Relaxed crystal structures

KSiON (P212121), relaxed in r2SCAN:
{"group": "P2_12_12_1", "cell": {"a": 5.091, "b": 5.618, "c": 7.527}, "sites": [["K", "4a", -0.034, 0.2504, 0.113], ["Si", "4a", 0.0372, 0.7527, 0.8655], ["N", "4a", 0.0093, 0.5064, 0.7443], ["O", "4a", 0.1566, 0.2418, 0.4537]]}

NaSiNS (Pca21), relaxed in r2SCAN:
{"group": "Pca2_1", "cell": {"a": 5.548, "b": 8.688, "c": 5.102}, "sites": [["Na", "4a", 0.0208, 0.1464, 0], ["Si", "4a", 0.0979, 0.5764, 0.95], ["S", "4a", 0.015, 0.8101, -0.0006], ["N", "4a", 0.1259, 0.5343, 0.6083]]}

Na15CuSi16O16N16 (P1), relaxed in r2SCAN:
{"group": "P1", "cell": {"a": 10.682, "b": 10.101, "c": 9.641, "alpha": 61.49, "beta": 90.01, "gamma": 58.57}, "sites": [["Cu", "1a", 0.0634, 0.0515, 0.9839], ["Na", "1a", 0.4623, 0.1338, 0.4438], ["Na", "1a", 0.9636, 0.1329, 0.4458], ["Na", "1a", 0.465, 0.1351, 0.9421], ["Na", "1a", 0.0322, 0.8708, 0.3272], ["Na", "1a", 0.5421, 0.8681, 0.3288], ["Na", "1a", 0.0316, 0.871, 0.823], ["Na", "1a", 0.5418, 0.8675, 0.8235], ["Na", "1a", 0.3707, 0.8586, 0.0805], ["Na", "1a", 0.8418, 0.8754, 0.0732], ["Na", "1a", 0.3513, 0.8672, 0.5767], ["Na", "1a", 0.843, 0.8711, 0.575], ["Na", "1a", 0.1521, 0.13, 0.2007], ["Na", "1a", 0.6546, 0.1324, 0.1941], ["Na", "1a", 0.1532, 0.1307, 0.6897], ["Na", "1a", 0.6539, 0.1324, 0.6947], ["Si", "1a", 0.242, 0.6075, 0.1871], ["Si", "1a", 0.7438, 0.6044, 0.1887], ["Si", "1a", 0.2422, 0.6043, 0.6896], ["Si", "1a", 0.7432, 0.601, 0.6915], ["Si", "1a", 0.2586, 0.3969, 0.0433], ["Si", "1a", 0.7606, 0.3919, 0.0457], ["Si", "1a", 0.2585, 0.3976, 0.5427], ["Si", "1a", 0.7599, 0.3937, 0.5443], ["Si", "1a", 0.0963, 0.3967, 0.2929], ["Si", "1a", 0.5943, 0.3978, 0.2924], ["Si", "1a", 0.0931, 0.398, 0.7922], ["Si", "1a", 0.5972, 0.3932, 0.7956], ["Si", "1a", 0.4066, 0.6051, 0.44], ["Si", "1a", 0.9052, 0.6035, 0.44], ["Si", "1a", 0.4059, 0.606, 0.9377], ["Si", "1a", 0.9048, 0.6046, 0.9394], ["N", "1a", 0.2801, 0.5616, 0.0334], ["N", "1a", 0.7835, 0.5553, 0.0369], ["N", "1a", 0.2823, 0.5586, 0.5353], ["N", "1a", 0.7843, 0.5539, 0.5384], ["N", "1a", 0.2158, 0.4494, 0.3403], ["N", "1a", 0.7144, 0.4488, 0.3406], ["N", "1a", 0.2191, 0.4404, 0.8439], ["N", "1a", 0.7182, 0.4421, 0.8451], ["N", "1a", 0.0887, 0.4448, 0.0922], ["N", "1a", 0.5881, 0.4438, 0.0927], ["N", "1a", 0.0891, 0.443, 0.5934], ["N", "1a", 0.59, 0.4416, 0.5941], ["N", "1a", 0.4101, 0.5616, 0.2837], ["N", "1a", 0.9137, 0.5545, 0.2878], ["N", "1a", 0.4118, 0.5574, 0.7857], ["N", "1a", 0.9122, 0.5563, 0.7869], ["O", "1a", 0.0878, 0.8222, 0.1044], ["O", "1a", 0.6001, 0.8201, 0.1049], ["O", "1a", 0.0926, 0.816, 0.6084], ["O", "1a", 0.5968, 0.816, 0.6067], ["O", "1a", 0.4069, 0.1847, 0.1748], ["O", "1a", 0.9056, 0.1813, 0.1848], ["O", "1a", 0.4059, 0.184, 0.6721], ["O", "1a", 0.9086, 0.1802, 0.6661], ["O", "1a", 0.1635, 0.182, 0.4241], ["O", "1a", 0.6556, 0.1855, 0.4245], ["O", "1a", 0.1551, 0.1822, 0.9248], ["O", "1a", 0.652, 0.1838, 0.9244], ["O", "1a", 0.3467, 0.8172, 0.3582], ["O", "1a", 0.8406, 0.8173, 0.3574], ["O", "1a", 0.3461, 0.8181, 0.8562], ["O", "1a", 0.8398, 0.8185, 0.8563]]}

Na15CuSi16O16N16 (P1), no spin, relaxed in r2SCAN:
{"group": "P1", "cell": {"a": 10.64, "b": 10.138, "c": 9.624, "alpha": 61.63, "beta": 90.08, "gamma": 58.54}, "sites": [["Cu", "1a", 0.949, 0.2062, 0.8813], ["Na", "1a", 0.4627, 0.1297, 0.4456], ["Na", "1a", 0.9661, 0.1312, 0.4486], ["Na", "1a", 0.464, 0.1293, 0.9458], ["Na", "1a", 0.0404, 0.8748, 0.3149], ["Na", "1a", 0.5319, 0.8687, 0.3243], ["Na", "1a", 0.0413, 0.8735, 0.8315], ["Na", "1a", 0.5332, 0.8671, 0.8287], ["Na", "1a", 0.3297, 0.8734, 0.0739], ["Na", "1a", 0.8538, 0.8757, 0.0726], ["Na", "1a", 0.3402, 0.87, 0.5746], ["Na", "1a", 0.8529, 0.8711, 0.5738], ["Na", "1a", 0.1495, 0.1332, 0.1933], ["Na", "1a", 0.654, 0.1322, 0.1942], ["Na", "1a", 0.1612, 0.132, 0.6918], ["Na", "1a", 0.651, 0.1318, 0.6947], ["Si", "1a", 0.2436, 0.6039, 0.189], ["Si", "1a", 0.7394, 0.6074, 0.1869], ["Si", "1a", 0.2446, 0.6032, 0.6903], ["Si", "1a", 0.7407, 0.6061, 0.6887], ["Si", "1a", 0.2591, 0.3947, 0.0442], ["Si", "1a", 0.7632, 0.3922, 0.0482], ["Si", "1a", 0.2579, 0.3967, 0.543], ["Si", "1a", 0.759, 0.3999, 0.5415], ["Si", "1a", 0.0937, 0.3988, 0.2917], ["Si", "1a", 0.5977, 0.3942, 0.2943], ["Si", "1a", 0.0913, 0.403, 0.7894], ["Si", "1a", 0.5992, 0.39, 0.7963], ["Si", "1a", 0.4065, 0.6029, 0.44], ["Si", "1a", 0.903, 0.6104, 0.4351], ["Si", "1a", 0.4062, 0.6036, 0.9394], ["Si", "1a", 0.9035, 0.6098, 0.9372], ["N", "1a", 0.2849, 0.5535, 0.0375], ["N", "1a", 0.7808, 0.5603, 0.0331], ["N", "1a", 0.2843, 0.5545, 0.5378], ["N", "1a", 0.7785, 0.5644, 0.5315], ["N", "1a", 0.2175, 0.4454, 0.3419], ["N", "1a", 0.7209, 0.4421, 0.3435], ["N", "1a", 0.2193, 0.4423, 0.8429], ["N", "1a", 0.7305, 0.4295, 0.8484], ["N", "1a", 0.0875, 0.4451, 0.0913], ["N", "1a", 0.59, 0.4439, 0.0924], ["N", "1a", 0.0863, 0.4471, 0.5906], ["N", "1a", 0.5911, 0.4422, 0.5938], ["N", "1a", 0.4147, 0.5539, 0.288], ["N", "1a", 0.9096, 0.5621, 0.2824], ["N", "1a", 0.4162, 0.5549, 0.787], ["N", "1a", 0.9088, 0.566, 0.7811], ["O", "1a", 0.0992, 0.8179, 0.105], ["O", "1a", 0.5874, 0.817, 0.1062], ["O", "1a", 0.0988, 0.816, 0.61], ["O", "1a", 0.5873, 0.8132, 0.6125], ["O", "1a", 0.4057, 0.1814, 0.175], ["O", "1a", 0.9075, 0.1834, 0.1881], ["O", "1a", 0.403, 0.1824, 0.6743], ["O", "1a", 0.9114, 0.1883, 0.6742], ["O", "1a", 0.1581, 0.1862, 0.4232], ["O", "1a", 0.6602, 0.1821, 0.4249], ["O", "1a", 0.1486, 0.1908, 0.9204], ["O", "1a", 0.6531, 0.1821, 0.9237], ["O", "1a", 0.3397, 0.8166, 0.3572], ["O", "1a", 0.8426, 0.8211, 0.3545], ["O", "1a", 0.3386, 0.8175, 0.8566], ["O", "1a", 0.8423, 0.8209, 0.8569]]}

K15CuSi16O16N16 (P1), relaxed in r2SCAN:
{"group": "P1", "cell": {"a": 11.054, "b": 10.553, "c": 9.998, "alpha": 61.76, "beta": 90.01, "gamma": 60.63}, "sites": [["Cu", "1a", 0.0961, 0.0348, 0.9813], ["K", "1a", 0.4503, 0.1477, 0.4253], ["K", "1a", 0.9498, 0.1466, 0.4254], ["K", "1a", 0.4519, 0.1433, 0.9262], ["K", "1a", 0.0466, 0.8602, 0.3206], ["K", "1a", 0.5542, 0.856, 0.3235], ["K", "1a", 0.0428, 0.8641, 0.8169], ["K", "1a", 0.5539, 0.8558, 0.8178], ["K", "1a", 0.3933, 0.836, 0.0816], ["K", "1a", 0.8524, 0.8748, 0.0637], ["K", "1a", 0.352, 0.8625, 0.5688], ["K", "1a", 0.8482, 0.8644, 0.568], ["K", "1a", 0.1466, 0.1372, 0.188], ["K", "1a", 0.6543, 0.1327, 0.1834], ["K", "1a", 0.1461, 0.1371, 0.6731], ["K", "1a", 0.6537, 0.1339, 0.6842], ["Si", "1a", 0.2562, 0.5971, 0.1888], ["Si", "1a", 0.7597, 0.5887, 0.1929], ["Si", "1a", 0.2551, 0.5876, 0.6949], ["Si", "1a", 0.7564, 0.586, 0.6949], ["Si", "1a", 0.2435, 0.4098, 0.0328], ["Si", "1a", 0.7463, 0.4046, 0.0337], ["Si", "1a", 0.2425, 0.4125, 0.5317], ["Si", "1a", 0.745, 0.4077, 0.535], ["Si", "1a", 0.0919, 0.4149, 0.2803], ["Si", "1a", 0.5917, 0.4114, 0.2819], ["Si", "1a", 0.0865, 0.4074, 0.7836], ["Si", "1a", 0.5913, 0.4081, 0.7845], ["Si", "1a", 0.4096, 0.5889, 0.4448], ["Si", "1a", 0.9095, 0.5868, 0.4448], ["Si", "1a", 0.4088, 0.5904, 0.9421], ["Si", "1a", 0.9086, 0.5884, 0.9439], ["N", "1a", 0.2962, 0.5362, 0.0497], ["N", "1a", 0.8027, 0.5261, 0.0548], ["N", "1a", 0.2998, 0.5313, 0.553], ["N", "1a", 0.8008, 0.5292, 0.5532], ["N", "1a", 0.1936, 0.484, 0.3271], ["N", "1a", 0.6969, 0.4746, 0.3313], ["N", "1a", 0.2008, 0.4602, 0.8355], ["N", "1a", 0.6978, 0.469, 0.8341], ["N", "1a", 0.0793, 0.4708, 0.0818], ["N", "1a", 0.5792, 0.4692, 0.0827], ["N", "1a", 0.0802, 0.4643, 0.5858], ["N", "1a", 0.5797, 0.4681, 0.5839], ["N", "1a", 0.42, 0.533, 0.3007], ["N", "1a", 0.923, 0.527, 0.3046], ["N", "1a", 0.4185, 0.5318, 0.802], ["N", "1a", 0.9197, 0.5305, 0.8027], ["O", "1a", 0.1354, 0.8079, 0.0955], ["O", "1a", 0.643, 0.7945, 0.1013], ["O", "1a", 0.1314, 0.791, 0.607], ["O", "1a", 0.6355, 0.7915, 0.6036], ["O", "1a", 0.3668, 0.2063, 0.1473], ["O", "1a", 0.8657, 0.2012, 0.1515], ["O", "1a", 0.3644, 0.2081, 0.6431], ["O", "1a", 0.8663, 0.204, 0.6441], ["O", "1a", 0.1701, 0.2095, 0.3959], ["O", "1a", 0.663, 0.2078, 0.398], ["O", "1a", 0.1484, 0.2004, 0.8993], ["O", "1a", 0.6522, 0.2077, 0.8972], ["O", "1a", 0.3386, 0.7934, 0.3531], ["O", "1a", 0.84, 0.7903, 0.3556], ["O", "1a", 0.3388, 0.7943, 0.8553], ["O", "1a", 0.8362, 0.7926, 0.855]]}

K15CuSi16O16N16 (P1), no spin, relaxed in r2SCAN:
{"group": "P1", "cell": {"a": 10.952, "b": 10.804, "c": 9.939, "alpha": 62.61, "beta": 90.16, "gamma": 59.99}, "sites": [["Cu", "1a", 0.9302, 0.2528, 0.8402], ["K", "1a", 0.4525, 0.139, 0.4313], ["K", "1a", 0.9542, 0.1364, 0.4385], ["K", "1a", 0.4555, 0.135, 0.9341], ["K", "1a", 0.0477, 0.8681, 0.3096], ["K", "1a", 0.5409, 0.8633, 0.318], ["K", "1a", 0.0481, 0.8676, 0.826], ["K", "1a", 0.5432, 0.8597, 0.8244], ["K", "1a", 0.3225, 0.8721, 0.0652], ["K", "1a", 0.8506, 0.8711, 0.0662], ["K", "1a", 0.3382, 0.8633, 0.5679], ["K", "1a", 0.8462, 0.8661, 0.568], ["K", "1a", 0.1463, 0.1409, 0.1774], ["K", "1a", 0.6567, 0.1386, 0.181], ["K", "1a", 0.1614, 0.1345, 0.6815], ["K", "1a", 0.653, 0.1396, 0.6818], ["Si", "1a", 0.2582, 0.5817, 0.1952], ["Si", "1a", 0.753, 0.5903, 0.1915], ["Si", "1a", 0.2557, 0.5859, 0.6935], ["Si", "1a", 0.7495, 0.5963, 0.6887], ["Si", "1a", 0.246, 0.4078, 0.032], ["Si", "1a", 0.7521, 0.4052, 0.0347], ["Si", "1a", 0.2454, 0.41, 0.5324], ["Si", "1a", 0.7459, 0.4163, 0.5318], ["Si", "1a", 0.0901, 0.4123, 0.2797], ["Si", "1a", 0.5961, 0.4079, 0.2829], ["Si", "1a", 0.0821, 0.4214, 0.7747], ["Si", "1a", 0.5951, 0.4053, 0.7833], ["Si", "1a", 0.4094, 0.5866, 0.4428], ["Si", "1a", 0.9048, 0.5973, 0.4363], ["Si", "1a", 0.4105, 0.5856, 0.9439], ["Si", "1a", 0.9047, 0.5967, 0.9401], ["N", "1a", 0.3024, 0.5257, 0.0518], ["N", "1a", 0.7971, 0.5351, 0.0473], ["N", "1a", 0.2996, 0.5302, 0.5503], ["N", "1a", 0.791, 0.5467, 0.5412], ["N", "1a", 0.206, 0.4601, 0.3353], ["N", "1a", 0.7089, 0.4604, 0.3368], ["N", "1a", 0.205, 0.4595, 0.8334], ["N", "1a", 0.7163, 0.452, 0.8354], ["N", "1a", 0.0789, 0.4694, 0.08], ["N", "1a", 0.5843, 0.4638, 0.083], ["N", "1a", 0.0773, 0.4713, 0.5791], ["N", "1a", 0.5824, 0.465, 0.5833], ["N", "1a", 0.4236, 0.5282, 0.3013], ["N", "1a", 0.9177, 0.54, 0.2946], ["N", "1a", 0.4222, 0.5326, 0.7988], ["N", "1a", 0.912, 0.552, 0.7891], ["O", "1a", 0.1333, 0.7789, 0.1116], ["O", "1a", 0.6228, 0.7872, 0.1086], ["O", "1a", 0.1288, 0.7844, 0.6107], ["O", "1a", 0.6165, 0.7911, 0.609], ["O", "1a", 0.3679, 0.2074, 0.1466], ["O", "1a", 0.875, 0.2075, 0.153], ["O", "1a", 0.3677, 0.2097, 0.6498], ["O", "1a", 0.8783, 0.2192, 0.66], ["O", "1a", 0.1578, 0.214, 0.3926], ["O", "1a", 0.6689, 0.2083, 0.3983], ["O", "1a", 0.1292, 0.2271, 0.8858], ["O", "1a", 0.6565, 0.21, 0.8955], ["O", "1a", 0.3368, 0.7857, 0.3577], ["O", "1a", 0.8341, 0.7957, 0.353], ["O", "1a", 0.3366, 0.7852, 0.8593], ["O", "1a", 0.8319, 0.7956, 0.8578]]}

Na14LiCuSi16O16N16 (P1), relaxed in r2SCAN:
{"group": "P1", "cell": {"a": 10.646, "b": 10.087, "c": 9.633, "alpha": 61.6, "beta": 90.08, "gamma": 58.57}, "sites": [["Cu", "1a", 0.0932, 0.0316, 0.9957], ["Na", "1a", 0.459, 0.1326, 0.4438], ["Na", "1a", 0.9679, 0.1317, 0.4463], ["Na", "1a", 0.4585, 0.1289, 0.9453], ["Na", "1a", 0.0335, 0.8716, 0.3278], ["Na", "1a", 0.5363, 0.8668, 0.3263], ["Na", "1a", 0.0302, 0.8716, 0.8232], ["Na", "1a", 0.5448, 0.8675, 0.8226], ["Li", "1a", 0.3958, 0.8234, 0.0717], ["Na", "1a", 0.8449, 0.8792, 0.0715], ["Na", "1a", 0.3507, 0.8688, 0.5776], ["Na", "1a", 0.8411, 0.872, 0.5747], ["Na", "1a", 0.1575, 0.1293, 0.2], ["Na", "1a", 0.6507, 0.1324, 0.1938], ["Na", "1a", 0.1578, 0.1294, 0.6926], ["Na", "1a", 0.65, 0.1339, 0.6946], ["Si", "1a", 0.2434, 0.6094, 0.1864], ["Si", "1a", 0.7413, 0.6016, 0.1892], ["Si", "1a", 0.2425, 0.6059, 0.6891], ["Si", "1a", 0.7433, 0.599, 0.6922], ["Si", "1a", 0.2586, 0.3977, 0.043], ["Si", "1a", 0.7635, 0.388, 0.0469], ["Si", "1a", 0.258, 0.399, 0.5418], ["Si", "1a", 0.7627, 0.39, 0.5463], ["Si", "1a", 0.0944, 0.4011, 0.2911], ["Si", "1a", 0.5958, 0.3949, 0.2943], ["Si", "1a", 0.0948, 0.3976, 0.7918], ["Si", "1a", 0.5967, 0.3925, 0.7956], ["Si", "1a", 0.407, 0.6075, 0.4395], ["Si", "1a", 0.9031, 0.606, 0.4386], ["Si", "1a", 0.4088, 0.6037, 0.9405], ["Si", "1a", 0.9041, 0.6045, 0.9393], ["N", "1a", 0.2812, 0.5616, 0.0338], ["N", "1a", 0.7834, 0.5541, 0.0369], ["N", "1a", 0.2834, 0.5586, 0.5355], ["N", "1a", 0.7834, 0.5542, 0.5374], ["N", "1a", 0.215, 0.4534, 0.3385], ["N", "1a", 0.7202, 0.4398, 0.3445], ["N", "1a", 0.2195, 0.4422, 0.8432], ["N", "1a", 0.7198, 0.4388, 0.8462], ["N", "1a", 0.088, 0.447, 0.0914], ["N", "1a", 0.5912, 0.4381, 0.0954], ["N", "1a", 0.0879, 0.4453, 0.5917], ["N", "1a", 0.591, 0.4399, 0.5943], ["N", "1a", 0.411, 0.5693, 0.2784], ["N", "1a", 0.9092, 0.5612, 0.2832], ["N", "1a", 0.4118, 0.5611, 0.7848], ["N", "1a", 0.9133, 0.5539, 0.7881], ["O", "1a", 0.0892, 0.8243, 0.1036], ["O", "1a", 0.5847, 0.8121, 0.1056], ["O", "1a", 0.0921, 0.8174, 0.6083], ["O", "1a", 0.5968, 0.8141, 0.6086], ["O", "1a", 0.4054, 0.1844, 0.1751], ["O", "1a", 0.9099, 0.1791, 0.1863], ["O", "1a", 0.404, 0.1842, 0.6707], ["O", "1a", 0.9125, 0.1776, 0.6682], ["O", "1a", 0.1633, 0.186, 0.4243], ["O", "1a", 0.65, 0.1861, 0.4259], ["O", "1a", 0.1658, 0.1785, 0.9253], ["O", "1a", 0.6462, 0.1852, 0.9232], ["O", "1a", 0.345, 0.8182, 0.3653], ["O", "1a", 0.8387, 0.8197, 0.3563], ["O", "1a", 0.3527, 0.8135, 0.8692], ["O", "1a", 0.8366, 0.8195, 0.8559]]}

Na14LiCuSi16O16N16 (P1), no spin, relaxed in r2SCAN:
{"group": "P1", "cell": {"a": 10.702, "b": 10.172, "c": 9.634, "alpha": 61.82, "beta": 89.9, "gamma": 57.84}, "sites": [["Cu", "1a", 0.8944, 0.0255, 1.0002], ["Na", "1a", 0.4638, 0.1313, 0.4434], ["Na", "1a", 0.9674, 0.1322, 0.4447], ["Na", "1a", 0.4444, 0.1346, 0.942], ["Na", "1a", 0.0323, 0.8661, 0.3322], ["Na", "1a", 0.5367, 0.8696, 0.3257], ["Na", "1a", 0.0342, 0.8676, 0.8226], ["Na", "1a", 0.5341, 0.869, 0.8231], ["Na", "1a", 0.33, 0.8722, 0.0734], ["Li", "1a", 0.7832, 0.8528, 0.0596], ["Na", "1a", 0.3447, 0.8709, 0.5748], ["Na", "1a", 0.8454, 0.867, 0.5758], ["Na", "1a", 0.1423, 0.1324, 0.1796], ["Na", "1a", 0.6568, 0.1294, 0.1963], ["Na", "1a", 0.1429, 0.1332, 0.7058], ["Na", "1a", 0.6558, 0.1323, 0.6893], ["Si", "1a", 0.2423, 0.6061, 0.1885], ["Si", "1a", 0.7429, 0.5998, 0.19], ["Si", "1a", 0.2424, 0.606, 0.6881], ["Si", "1a", 0.7444, 0.5997, 0.6915], ["Si", "1a", 0.259, 0.3979, 0.0422], ["Si", "1a", 0.7609, 0.389, 0.0466], ["Si", "1a", 0.2589, 0.3984, 0.5412], ["Si", "1a", 0.7603, 0.3923, 0.5441], ["Si", "1a", 0.0965, 0.397, 0.2927], ["Si", "1a", 0.5962, 0.3944, 0.2933], ["Si", "1a", 0.0986, 0.3976, 0.7922], ["Si", "1a", 0.5998, 0.3959, 0.7926], ["Si", "1a", 0.405, 0.6051, 0.439], ["Si", "1a", 0.9033, 0.6049, 0.4384], ["Si", "1a", 0.4048, 0.6041, 0.939], ["Si", "1a", 0.9046, 0.5999, 0.9428], ["N", "1a", 0.2792, 0.5612, 0.0342], ["N", "1a", 0.785, 0.5483, 0.0401], ["N", "1a", 0.2819, 0.5588, 0.5348], ["N", "1a", 0.7858, 0.5498, 0.5394], ["N", "1a", 0.2148, 0.4508, 0.3388], ["N", "1a", 0.7141, 0.4479, 0.3406], ["N", "1a", 0.2158, 0.4513, 0.8398], ["N", "1a", 0.7196, 0.4419, 0.8448], ["N", "1a", 0.0902, 0.4418, 0.0931], ["N", "1a", 0.588, 0.4421, 0.093], ["N", "1a", 0.0885, 0.4471, 0.5905], ["N", "1a", 0.5896, 0.4416, 0.5939], ["N", "1a", 0.4123, 0.5555, 0.2872], ["N", "1a", 0.9103, 0.5602, 0.2826], ["N", "1a", 0.4153, 0.5501, 0.7895], ["N", "1a", 0.9133, 0.5548, 0.788], ["O", "1a", 0.1043, 0.8261, 0.1063], ["O", "1a", 0.6032, 0.8202, 0.1005], ["O", "1a", 0.0944, 0.8197, 0.6059], ["O", "1a", 0.5949, 0.814, 0.6075], ["O", "1a", 0.4111, 0.1861, 0.1705], ["O", "1a", 0.904, 0.1768, 0.1853], ["O", "1a", 0.4101, 0.1859, 0.6699], ["O", "1a", 0.9055, 0.1768, 0.6656], ["O", "1a", 0.1621, 0.1851, 0.4264], ["O", "1a", 0.6608, 0.182, 0.4245], ["O", "1a", 0.1811, 0.1809, 0.9242], ["O", "1a", 0.6728, 0.1748, 0.9262], ["O", "1a", 0.3431, 0.8167, 0.3572], ["O", "1a", 0.8325, 0.8185, 0.36], ["O", "1a", 0.341, 0.8167, 0.8548], ["O", "1a", 0.8322, 0.8146, 0.8693]]}
